Relaxed crystal structures

BaZrS3 (Pnma), relaxed in r2SCAN+rVV10:
{"group": "Pnma", "cell": {"a": 8.703, "b": 3.884, "c": 14.389}, "sites": [["Ba", "4c", 0.5682, 0.75, 0.1743], ["Zr", "4c", 0.1642, 0.25, 0.0598], ["S", "4c", -0.0232, 0.75, 0.1043], ["S", "4c", 0.3293, 0.75, 0.9953], ["S", "4c", 0.2862, 0.25, 0.2124]]}

ZrSnS3 (Pnma), relaxed in PBEsol:
{"group": "Pnma", "cell": {"a": 9.197, "b": 3.692, "c": 13.612}, "sites": [["Sn", "4c", 0.4594, 0.75, 0.1699], ["Zr", "4c", 0.1631, 0.25, 0.0465], ["S", "4c", 0.9913, 0.75, 0.1097], ["S", "4c", 0.3322, 0.75, 0.9883], ["S", "4c", 0.2718, 0.25, 0.2169]]}

CaSnS3 (C2/c), relaxed in r2SCAN+rVV10:
{"group": "C2/c", "cell": {"a": 13.317, "b": 11.153, "c": 7.173, "beta": 106.73}, "sites": [["Ca", "4e", 0, 0.9052, 0.25], ["Ca", "4e", 0, 0.3121, 0.25], ["Sn", "8f", 0.2879, 0.0998, 0.2598], ["S", "8f", 0.1041, 0.1044, 0.142], ["S", "8f", 0.3602, 0.2816, 0.3961], ["S", "8f", 0.3794, 0.0419, 1.019]]}

SnSiS3 (P21/c), relaxed in r2SCAN+rVV10:
{"group": "P2_1/a", "cell": {"a": 11.329, "b": 6.342, "c": 7.799, "beta": 112.86}, "sites": [["Sn", "4e", 0.6495, 0.2173, 0.6047], ["Si", "4e", 0.0391, 0.0883, 0.179], ["S", "4e", 0.1419, 0.0425, 1.0006], ["S", "4e", 0.1267, 0.9086, 0.4301], ["S", "4e", 0.0313, 0.3997, 0.2601]]}

SnSiS3 (Pnma), relaxed in r2SCAN+rVV10:
{"group": "Pnma", "cell": {"a": 5.744, "b": 6.635, "c": 12.774}, "sites": [["Sn", "4c", 0.1625, 0.25, 0.0861], ["Si", "4c", 0.1291, 0.25, 0.8285], ["S", "4c", 0.2507, 0.25, 0.6704], ["S", "8d", 0.2365, 0.5023, 0.9152]]}

SnSiS3 (Pna21), relaxed in r2SCAN+rVV10:
{"group": "Pna2_1", "cell": {"a": 6.534, "b": 11.601, "c": 6.52}, "sites": [["Sn", "4a", 0.2384, 0.4063, 0.648], ["Si", "4a", 0.0907, 0.2921, 0.2223], ["S", "4a", 0.8203, 0.2879, 0.0295], ["S", "4a", 0.1695, 0.4654, 0.2691], ["S", "4a", 0.0925, 0.205, 0.5068]]}

SnSiS3 (C2/c), relaxed in r2SCAN+rVV10:
{"group": "C2/c", "cell": {"a": 12.741, "b": 11.473, "c": 6.617, "beta": 105.34}, "sites": [["Sn", "4e", 0, 0.8903, 0.25], ["Sn", "4e", 0, 0.3037, 0.25], ["Si", "8f", 0.2868, 0.0866, 0.2549], ["S", "8f", 0.1157, 0.0956, 0.178], ["S", "8f", 0.3509, 0.2484, 0.3641], ["S", "8f", 0.3554, 0.0477, -0.0095]]}

LaSnTe3 (P4/nmm), relaxed in r2SCAN+rVV10:
{"group": "P4/nmm", "origin": 2, "cell": {"a": 4.522, "c": 15.637}, "sites": [["La", "2c", 0.25, 0.25, 0.1623], ["Sn", "2c", 0.25, 0.25, 0.5952], ["Te", "2a", 0.75, 0.25, 0], ["Te", "2c", 0.25, 0.25, 0.3849], ["Te", "2c", 0.25, 0.25, 0.7888]]}

ThSnSb3 (P4/nmm), relaxed in r2SCAN+rVV10:
{"group": "P4/nmm", "origin": 2, "cell": {"a": 4.365, "c": 15.37}, "sites": [["Th", "2c", 0.25, 0.25, 0.1643], ["Sn", "2c", 0.25, 0.25, 0.5889], ["Sb", "2a", 0.75, 0.25, 0], ["Sb", "2c", 0.25, 0.25, 0.3893], ["Sb", "2c", 0.25, 0.25, 0.7825]]}

LaSnTe3 (P4/nmm), relaxed in PBEsol:
{"group": "P4/nmm", "origin": 2, "cell": {"a": 4.473, "c": 15.461}, "sites": [["La", "2c", 0.25, 0.25, 0.1623], ["Sn", "2c", 0.25, 0.25, 0.5943], ["Te", "2a", 0.75, 0.25, 0], ["Te", "2c", 0.25, 0.25, 0.3851], ["Te", "2c", 0.25, 0.25, 0.79]]}

LaSnTe3 (P21/c), relaxed in PBEsol:
{"group": "P2_1/c", "cell": {"a": 15.235, "b": 4.433, "c": 9.157, "beta": 97.95}, "sites": [["La", "4e", 0.1652, 0.2415, 0.1643], ["Sn", "4e", 0.4168, 0.7495, 0.4203], ["Te", "4e", 0.0009, 0.2267, 0.3761], ["Te", "4e", 0.2187, 0.748, 0.4257], ["Te", "4e", 0.3819, 0.2497, 0.2044]]}
